Relaxed structures from a DFT study of Al(C2H5)3 adsorbed on Al-terminated θ-CuAl2(001)

They can include metastable forms and reference structures, such as a clean host or a free molecule. Learned potentials proposed many of the starting structures, and made any amorphous part.

A slab (Al65C6Cu24H15), relaxed in rev-vdW-DF2 with the first 48 atoms held:
110
Lattice="12.0884 0 0 0 12.0884 0 0 0 25" pbc="T T F"
Al 3.979 0.957 6
Al 10.023 0.957 6
Al 0.957 2.065 6
Al 7.001 2.065 6
Al 5.088 3.979 6
Al 11.132 3.979 6
Al 2.065 5.088 6
Al 8.11 5.088 6
Al 3.979 7.001 6
Al 10.023 7.001 6
Al 0.957 8.11 6
Al 7.001 8.11 6
Al 5.088 10.023 6
Al 11.132 10.023 6
Al 2.065 11.132 6
Al 8.11 11.132 6
Cu 0 0 7.218
Cu 6.044 0 7.218
Cu 3.022 3.022 7.218
Cu 9.066 3.022 7.218
Cu 0 6.044 7.218
Cu 6.044 6.044 7.218
Cu 3.022 9.066 7.218
Cu 9.066 9.066 7.218
Al 2.065 0.957 8.435
Al 8.11 0.957 8.435
Al 5.088 2.065 8.435
Al 11.132 2.065 8.435
Al 0.957 3.979 8.435
Al 7.001 3.979 8.435
Al 3.979 5.088 8.435
Al 10.023 5.088 8.435
Al 2.065 7.001 8.435
Al 8.11 7.001 8.435
Al 5.088 8.11 8.435
Al 11.132 8.11 8.435
Al 0.957 10.023 8.435
Al 7.001 10.023 8.435
Al 3.979 11.132 8.435
Al 10.023 11.132 8.435
Cu 0 0 9.653
Cu 6.044 0 9.653
Cu 3.022 3.022 9.653
Cu 9.066 3.022 9.653
Cu 0 6.044 9.653
Cu 6.044 6.044 9.653
Cu 3.022 9.066 9.653
Cu 9.066 9.066 9.653
Al 3.993 0.948 10.845
Al 9.982 0.925 10.771
Al 0.939 2.085 10.798
Al 5.127 3.961 10.774
Al 11.139 3.978 10.823
Al 2.073 5.098 10.814
Al 8.133 5.125 10.778
Al 3.964 6.992 10.817
Al 10.02 7.013 10.826
Al 0.94 8.125 10.814
Al 6.983 8.149 10.77
Al 5.108 10.04 10.807
Al 11.135 10.024 10.817
Al 2.085 11.152 10.786
Al 7.034 2.038 10.885
Al 8.076 11.131 10.868
Cu 0.001 0.004 12.094
Cu 3.004 3.021 12.111
Cu 9.063 3.049 12.126
Cu 12.08 6.05 12.133
Cu 6.027 6.102 12.089
Cu 3.018 9.042 12.108
Cu 9.071 9.096 12.137
Cu 6.081 0.029 12.299
Al 5.142 2.267 13.035
Al 5.197 8.254 13.002
Al 9.958 11.257 13.013
Al 2.072 0.926 13.074
Al 11.151 2.083 13.057
Al 0.914 3.942 13.102
Al 7.009 4.095 13.074
Al 3.976 5.092 13.097
Al 9.961 5.165 13.088
Al 2.11 6.939 13.094
Al 8.097 7.022 13.084
Al 11.194 8.174 13.097
Al 0.961 10.031 13.104
Al 3.881 11.122 13.076
Al 8.2 1.107 13.349
Al 7.114 10.023 13.338
Al 6.276 12.085 14.83
H 7.864 2.545 15.279
H 8.277 9.861 15.321
C 7.91 1.463 15.5
H 3.661 1.906 15.537
H 10.094 1.549 15.627
C 7.294 10.308 15.574
H 6.38 8.332 15.785
H 4.09 11.585 16.12
C 9.243 1.127 16.188
H 9.429 0.045 16.26
C 4.894 0.241 16.256
H 7.107 1.379 16.261
C 6.434 9.284 16.333
H 7.621 11.093 16.287
C 4.272 1.634 16.415
H 5.032 2.425 16.53
H 5.4 9.63 16.475
H 9.286 1.547 17.206
H 5.404 12.039 17.197
H 3.607 1.69 17.293
H 6.855 9.071 17.329

A slab (Al65C6Cu24H15), relaxed in rev-vdW-DF2 with the first 48 atoms held:
110
Lattice="12.0884 0 0 0 12.0884 0 0 0 25" pbc="T T F"
Al 3.979 0.957 6
Al 10.023 0.957 6
Al 0.957 2.065 6
Al 7.001 2.065 6
Al 5.088 3.979 6
Al 11.132 3.979 6
Al 2.065 5.088 6
Al 8.11 5.088 6
Al 3.979 7.001 6
Al 10.023 7.001 6
Al 0.957 8.11 6
Al 7.001 8.11 6
Al 5.088 10.023 6
Al 11.132 10.023 6
Al 2.065 11.132 6
Al 8.11 11.132 6
Cu 0 0 7.218
Cu 6.044 0 7.218
Cu 3.022 3.022 7.218
Cu 9.066 3.022 7.218
Cu 0 6.044 7.218
Cu 6.044 6.044 7.218
Cu 3.022 9.066 7.218
Cu 9.066 9.066 7.218
Al 2.065 0.957 8.435
Al 8.11 0.957 8.435
Al 5.088 2.065 8.435
Al 11.132 2.065 8.435
Al 0.957 3.979 8.435
Al 7.001 3.979 8.435
Al 3.979 5.088 8.435
Al 10.023 5.088 8.435
Al 2.065 7.001 8.435
Al 8.11 7.001 8.435
Al 5.088 8.11 8.435
Al 11.132 8.11 8.435
Al 0.957 10.023 8.435
Al 7.001 10.023 8.435
Al 3.979 11.132 8.435
Al 10.023 11.132 8.435
Cu 0 0 9.653
Cu 6.044 0 9.653
Cu 3.022 3.022 9.653
Cu 9.066 3.022 9.653
Cu 0 6.044 9.653
Cu 6.044 6.044 9.653
Cu 3.022 9.066 9.653
Cu 9.066 9.066 9.653
Al 3.967 0.949 10.819
Al 0.952 2.091 10.78
Al 7.008 2.066 10.815
Al 5.12 3.944 10.779
Al 11.154 3.981 10.778
Al 8.13 5.097 10.817
Al 3.953 6.972 10.806
Al 10.018 6.989 10.823
Al 0.918 8.15 10.78
Al 6.991 8.124 10.816
Al 5.099 10.014 10.813
Al 11.128 10.038 10.816
Al 2.077 11.149 10.813
Al 8.131 11.153 10.807
Al 10.031 0.966 10.857
Al 2.04 5.06 10.856
Cu 6.045 0.003 12.117
Cu 12.083 0.04 12.137
Cu 2.994 3.034 12.15
Cu 9.092 3.015 12.133
Cu 0.011 6.039 12.142
Cu 6.061 6.049 12.119
Cu 3.021 9.078 12.119
Cu 9.064 9.068 12.118
Al 11.357 2.305 13.01
Al 4.005 5.101 13.015
Al 2.098 7.01 13.002
Al 2.113 0.915 13.076
Al 8.138 0.921 13.111
Al 5.112 2.089 13.096
Al 6.982 3.938 13.091
Al 10.01 5.107 13.103
Al 8.16 6.967 13.099
Al 5.14 8.167 13.076
Al 11.155 8.154 13.097
Al 0.92 10.019 13.095
Al 6.991 10.019 13.11
Al 3.966 11.154 13.115
Al 9.995 11.155 13.118
Al 1.141 4.199 13.486
Al 2.726 5.718 15.378
H 0.019 4.367 15.521
H 1.073 2.092 15.563
H 5.93 6.12 15.565
C 1.108 4.275 15.703
H 1.201 7.842 15.765
H 4.631 3.952 15.874
H 2.908 8.215 15.952
C 1.452 2.877 16.239
C 2.141 7.456 16.199
H 2.537 2.729 16.334
C 4.282 4.892 16.334
C 5.461 5.856 16.528
H 1.197 4.995 16.55
H 5.149 6.801 17
H 0.997 2.699 17.226
H 6.252 5.422 17.163
H 3.869 4.602 17.321
C 1.996 7.343 17.728
H 1.195 6.643 18.018
H 2.923 6.988 18.204
H 1.745 8.313 18.188

A slab (Al65C6Cu24H15), relaxed in rev-vdW-DF2 with the first 48 atoms held:
110
Lattice="12.0884 0 0 0 12.0884 0 0 0 25" pbc="T T F"
Al 3.979 0.957 6
Al 10.023 0.957 6
Al 0.957 2.065 6
Al 7.001 2.065 6
Al 5.088 3.979 6
Al 11.132 3.979 6
Al 2.065 5.088 6
Al 8.11 5.088 6
Al 3.979 7.001 6
Al 10.023 7.001 6
Al 0.957 8.11 6
Al 7.001 8.11 6
Al 5.088 10.023 6
Al 11.132 10.023 6
Al 2.065 11.132 6
Al 8.11 11.132 6
Cu 0 0 7.218
Cu 6.044 0 7.218
Cu 3.022 3.022 7.218
Cu 9.066 3.022 7.218
Cu 0 6.044 7.218
Cu 6.044 6.044 7.218
Cu 3.022 9.066 7.218
Cu 9.066 9.066 7.218
Al 2.065 0.957 8.435
Al 8.11 0.957 8.435
Al 5.088 2.065 8.435
Al 11.132 2.065 8.435
Al 0.957 3.979 8.435
Al 7.001 3.979 8.435
Al 3.979 5.088 8.435
Al 10.023 5.088 8.435
Al 2.065 7.001 8.435
Al 8.11 7.001 8.435
Al 5.088 8.11 8.435
Al 11.132 8.11 8.435
Al 0.957 10.023 8.435
Al 7.001 10.023 8.435
Al 3.979 11.132 8.435
Al 10.023 11.132 8.435
Cu 0 0 9.653
Cu 6.044 0 9.653
Cu 3.022 3.022 9.653
Cu 9.066 3.022 9.653
Cu 0 6.044 9.653
Cu 6.044 6.044 9.653
Cu 3.022 9.066 9.653
Cu 9.066 9.066 9.653
Al 10.011 0.948 10.813
Al 3.983 0.972 10.816
Al 0.945 2.083 10.812
Al 6.979 2.087 10.807
Al 11.143 3.971 10.819
Al 2.07 5.114 10.78
Al 8.102 5.088 10.815
Al 3.957 7.003 10.779
Al 9.991 6.967 10.78
Al 6.981 8.119 10.817
Al 5.093 10.011 10.823
Al 11.158 9.994 10.806
Al 8.12 11.146 10.816
Al 2.105 11.172 10.779
Al 5.079 3.988 10.857
Al 0.983 8.082 10.856
Cu 0.002 0.013 12.118
Cu 6.047 0.002 12.118
Cu 9.066 3.026 12.117
Cu 3.027 3.063 12.137
Cu 6.018 6.037 12.133
Cu 0.026 6.057 12.15
Cu 3.011 9.06 12.142
Cu 9.05 9.071 12.119
Al 3.753 5.326 13.011
Al 11.107 8.125 13.017
Al 0.926 10.033 13.001
Al 2.103 0.952 13.095
Al 8.119 0.953 13.11
Al 5.115 2.089 13.118
Al 11.144 2.088 13.116
Al 0.908 3.937 13.074
Al 6.972 3.943 13.111
Al 9.998 5.112 13.097
Al 8.128 6.961 13.092
Al 5.099 8.128 13.104
Al 6.95 9.988 13.098
Al 3.956 11.176 13.096
Al 9.971 11.191 13.076
Al 1.879 7.219 13.486
Al 0.307 8.751 15.378
H 2.989 7.356 15.529
H 1.893 5.1 15.55
H 9.201 9.218 15.558
C 1.898 7.282 15.705
H 1.894 10.822 15.771
H 10.452 7.026 15.88
H 0.202 11.262 15.935
C 1.526 5.887 16.23
C 0.934 10.476 16.195
H 0.439 5.758 16.321
C 10.822 7.961 16.336
C 9.664 8.951 16.523
H 1.818 7.997 16.558
H 9.997 9.894 16.987
H 1.976 5.693 17.217
H 8.863 8.54 17.16
H 11.227 7.667 17.325
C 1.057 10.367 17.727
H 1.823 9.635 18.031
H 0.109 10.055 18.194
H 1.344 11.329 18.184

A slab (Al65C6Cu24H15), relaxed in rev-vdW-DF2 with the first 48 atoms held:
110
Lattice="12.0884 0 0 0 12.0884 0 0 0 25" pbc="T T F"
Al 3.979 0.957 6
Al 10.023 0.957 6
Al 0.957 2.065 6
Al 7.001 2.065 6
Al 5.088 3.979 6
Al 11.132 3.979 6
Al 2.065 5.088 6
Al 8.11 5.088 6
Al 3.979 7.001 6
Al 10.023 7.001 6
Al 0.957 8.11 6
Al 7.001 8.11 6
Al 5.088 10.023 6
Al 11.132 10.023 6
Al 2.065 11.132 6
Al 8.11 11.132 6
Cu 0 0 7.218
Cu 6.044 0 7.218
Cu 3.022 3.022 7.218
Cu 9.066 3.022 7.218
Cu 0 6.044 7.218
Cu 6.044 6.044 7.218
Cu 3.022 9.066 7.218
Cu 9.066 9.066 7.218
Al 2.065 0.957 8.435
Al 8.11 0.957 8.435
Al 5.088 2.065 8.435
Al 11.132 2.065 8.435
Al 0.957 3.979 8.435
Al 7.001 3.979 8.435
Al 3.979 5.088 8.435
Al 10.023 5.088 8.435
Al 2.065 7.001 8.435
Al 8.11 7.001 8.435
Al 5.088 8.11 8.435
Al 11.132 8.11 8.435
Al 0.957 10.023 8.435
Al 7.001 10.023 8.435
Al 3.979 11.132 8.435
Al 10.023 11.132 8.435
Cu 0 0 9.653
Cu 6.044 0 9.653
Cu 3.022 3.022 9.653
Cu 9.066 3.022 9.653
Cu 0 6.044 9.653
Cu 6.044 6.044 9.653
Cu 3.022 9.066 9.653
Cu 9.066 9.066 9.653
Al 3.975 0.955 10.833
Al 10.018 0.961 10.823
Al 0.957 2.076 10.814
Al 7.003 2.087 10.796
Al 5.112 3.977 10.797
Al 11.15 3.959 10.812
Al 2.087 5.104 10.808
Al 8.095 5.078 10.845
Al 3.983 6.995 10.824
Al 10.002 6.985 10.794
Al 0.951 8.12 10.818
Al 6.983 8.124 10.806
Al 5.101 10.019 10.817
Al 11.149 10.013 10.816
Al 2.082 11.149 10.813
Al 8.126 11.156 10.807
Cu 6.052 0.013 12.115
Cu 3.048 3.033 12.115
Cu 0.024 6.043 12.116
Cu 3.03 9.075 12.124
Cu 9.076 9.098 12.109
Cu 0.012 12.086 12.12
Cu 9.05 3.046 12.162
Cu 6.07 6.011 12.163
Al 5.271 2.237 12.962
Al 10.012 5.179 13.034
Al 8.15 0.926 13.093
Al 2.093 0.953 13.12
Al 11.175 2.088 13.106
Al 0.948 3.942 13.101
Al 3.942 5.137 13.084
Al 2.099 6.991 13.113
Al 8.157 7.041 13.07
Al 5.124 8.137 13.112
Al 11.149 8.125 13.098
Al 0.922 9.982 13.095
Al 6.974 10.004 13.097
Al 3.943 11.185 13.095
Al 10.009 11.174 13.107
Al 7.232 4.183 13.479
H 7.534 5.532 15.406
Al 5.911 2.889 15.477
H 9.679 4.303 15.509
C 7.5 4.45 15.644
H 5.396 11.848 15.648
H 4.034 4.664 15.849
H 7.619 0.947 15.949
H 3.413 3.034 16.038
C 8.861 3.984 16.178
H 8.929 2.89 16.257
C 4.272 3.68 16.299
C 6.704 1.332 16.436
H 6.781 4.491 16.494
C 5.698 0.186 16.62
H 4.774 0.525 17.117
H 9.075 4.411 17.171
H 6.107 11.446 17.221
H 7.037 1.702 17.426
C 4.375 3.825 17.827
H 5.197 4.499 18.125
H 4.565 2.856 18.315
H 3.455 4.239 18.271

A slab (Al65C6Cu24H15), relaxed in rev-vdW-DF2 with the first 48 atoms held:
110
Lattice="12.0884 0 0 0 12.0884 0 0 0 25" pbc="T T F"
Al 3.979 0.957 6
Al 10.023 0.957 6
Al 0.957 2.065 6
Al 7.001 2.065 6
Al 5.088 3.979 6
Al 11.132 3.979 6
Al 2.065 5.088 6
Al 8.11 5.088 6
Al 3.979 7.001 6
Al 10.023 7.001 6
Al 0.957 8.11 6
Al 7.001 8.11 6
Al 5.088 10.023 6
Al 11.132 10.023 6
Al 2.065 11.132 6
Al 8.11 11.132 6
Cu 0 0 7.218
Cu 6.044 0 7.218
Cu 3.022 3.022 7.218
Cu 9.066 3.022 7.218
Cu 0 6.044 7.218
Cu 6.044 6.044 7.218
Cu 3.022 9.066 7.218
Cu 9.066 9.066 7.218
Al 2.065 0.957 8.435
Al 8.11 0.957 8.435
Al 5.088 2.065 8.435
Al 11.132 2.065 8.435
Al 0.957 3.979 8.435
Al 7.001 3.979 8.435
Al 3.979 5.088 8.435
Al 10.023 5.088 8.435
Al 2.065 7.001 8.435
Al 8.11 7.001 8.435
Al 5.088 8.11 8.435
Al 11.132 8.11 8.435
Al 0.957 10.023 8.435
Al 7.001 10.023 8.435
Al 3.979 11.132 8.435
Al 10.023 11.132 8.435
Cu 0 0 9.653
Cu 6.044 0 9.653
Cu 3.022 3.022 9.653
Cu 9.066 3.022 9.653
Cu 0 6.044 9.653
Cu 6.044 6.044 9.653
Cu 3.022 9.066 9.653
Cu 9.066 9.066 9.653
Al 10.004 0.949 10.814
Al 3.965 0.951 10.815
Al 0.936 2.093 10.804
Al 6.981 2.083 10.812
Al 5.087 3.978 10.824
Al 11.135 3.986 10.824
Al 2.07 5.108 10.817
Al 8.115 5.103 10.812
Al 3.955 6.991 10.816
Al 10.011 6.986 10.814
Al 0.966 8.105 10.849
Al 6.977 8.129 10.805
Al 5.08 10.017 10.826
Al 11.149 10.009 10.793
Al 2.083 11.146 10.804
Al 8.113 11.144 10.818
Cu 6.034 0.009 12.126
Cu 12.075 0.036 12.104
Cu 3.008 3.027 12.11
Cu 9.05 3.023 12.12
Cu 6.03 6.057 12.11
Cu 9.041 9.073 12.113
Cu 0.018 6.072 12.165
Cu 2.996 9.034 12.162
Al 3.869 5.19 13.017
Al 2.087 0.933 13.09
Al 8.144 0.915 13.093
Al 5.111 2.113 13.095
Al 11.139 2.108 13.107
Al 0.914 3.944 13.095
Al 6.959 3.963 13.099
Al 9.975 5.116 13.102
Al 8.127 6.976 13.094
Al 5.121 8.15 13.092
Al 11.135 8.201 13.052
Al 6.961 10.008 13.11
Al 0.901 10.066 13.065
Al 10.008 11.149 13.1
Al 3.938 11.16 13.112
Al 1.925 7.117 13.403
H 1.413 8.416 15.102
H 11.732 6.43 15.435
H 3.463 2.703 15.49
H 6.382 5.633 15.517
Al 3.13 5.924 15.531
C 1.589 7.441 15.61
H 4.961 7.745 15.863
H 1.353 4.07 15.976
C 0.257 6.944 16.193
C 2.33 4.328 16.429
C 4.726 6.787 16.371
H 2.256 7.799 16.422
C 3.214 3.076 16.499
C 6.003 5.948 16.505
H 11.745 7.777 16.593
H 2.725 2.246 17.035
H 4.17 3.275 17.007
H 0.417 6.226 17.009
H 6.821 6.497 17.002
H 5.827 5.029 17.085
H 4.378 7.09 17.381
H 2.087 4.661 17.457
